Relaxed structures: Fm-3m Pb(111) on P63/mmc Tc(0001)

4 cells of Pb(111) on 7 of Tc(0001), with [01-1] along [5-4-10]; the film is strained by +3.0% and +3.0% in the plane and −3.5% along its normal. The learned potential PET-MAD placed the film on the substrate, for up to three pairs of terminations. DFT then relaxed up to 6 Å on each side of the interface, with the rest of the substrate held and the rest of the film rigid, and the same atoms of each slab alone.

The interface (Pb20Tc42), relaxed in r2SCAN+rVV10:
62
Lattice="-1.3667 7.1014 0 -5.4666 -4.7343 0 0 0 38.4" pbc="T T F"
Tc -5.462 -3.153 7.003
Tc -4.095 -0.786 7.003
Tc -1.362 -0.786 7.003
Tc -5.462 1.581 7.003
Tc -2.728 1.581 7.003
Tc -4.095 3.948 7.003
Tc -1.361 3.948 7.003
Tc -5.461 -1.572 9.1
Tc -2.728 -1.572 9.1
Tc -4.094 0.795 9.1
Tc -1.361 0.795 9.1
Tc -5.461 3.162 9.1
Tc -2.728 3.162 9.1
Tc -1.361 5.529 9.1
Tc -5.466 -3.158 11.309
Tc -4.099 -0.791 11.309
Tc -1.366 -0.791 11.309
Tc -5.466 1.576 11.309
Tc -2.732 1.576 11.309
Tc -4.099 3.943 11.309
Tc -1.366 3.943 11.309
Tc -5.466 -1.579 13.421
Tc -2.734 -1.58 13.421
Tc -4.099 0.778 13.421
Tc -1.365 0.786 13.421
Tc -5.462 3.159 13.421
Tc -2.737 3.152 13.421
Tc -1.375 5.524 13.424
Tc -5.474 -3.181 15.711
Tc -4.082 -0.824 15.743
Tc -1.371 -0.826 15.737
Tc -5.457 1.547 15.686
Tc -2.721 1.555 15.717
Tc -4.096 3.928 15.738
Tc -1.358 3.904 15.714
Tc -4.093 0.802 17.743
Tc -5.5 3.105 17.731
Tc -1.322 5.472 17.732
Tc -5.461 -1.615 17.785
Tc -1.368 0.756 17.783
Tc -2.724 3.134 17.785
Tc -2.73 -1.609 17.852
Pb -4.282 -0.375 20.287
Pb -1.368 2.283 20.254
Pb -4.471 3.452 20.275
Pb -2.227 6.128 20.277
Pb -4.932 -2.371 23.078
Pb -2.219 0.054 23.122
Pb -5.622 1.209 23.083
Pb -2.84 3.533 23.128
Pb -2.915 -1.964 25.829
Pb -0.182 0.403 25.829
Pb -3.598 1.587 25.829
Pb -0.865 3.954 25.829
Pb -4.279 -0.388 28.67
Pb -1.546 1.979 28.67
Pb -4.963 3.163 28.67
Pb -2.229 5.53 28.67
Pb -4.958 -2.356 31.32
Pb -2.224 0.012 31.32
Pb -5.641 1.195 31.32
Pb -2.908 3.562 31.32

The strained slab of Fm-3m Pb(111) alone (Pb20), relaxed in r2SCAN+rVV10:
20
Lattice="-1.3667 7.1014 0 -5.4666 -4.7343 0 0 0 24" pbc="T T F"
Pb -4.296 -0.512 6.657
Pb -1.539 1.872 6.657
Pb -4.955 3.027 6.655
Pb -2.208 5.395 6.657
Pb -4.956 -2.501 9.214
Pb -2.228 -0.125 9.204
Pb -5.644 1.061 9.222
Pb -2.915 3.426 9.216
Pb -2.945 -2.188 11.991
Pb -0.211 0.179 11.991
Pb -3.628 1.363 11.991
Pb -0.895 3.73 11.991
Pb -4.309 -0.611 14.833
Pb -1.575 1.756 14.833
Pb -4.992 2.939 14.833
Pb -2.259 5.306 14.833
Pb -4.987 -2.579 17.482
Pb -2.254 -0.212 17.482
Pb -5.671 0.971 17.482
Pb -2.937 3.338 17.482
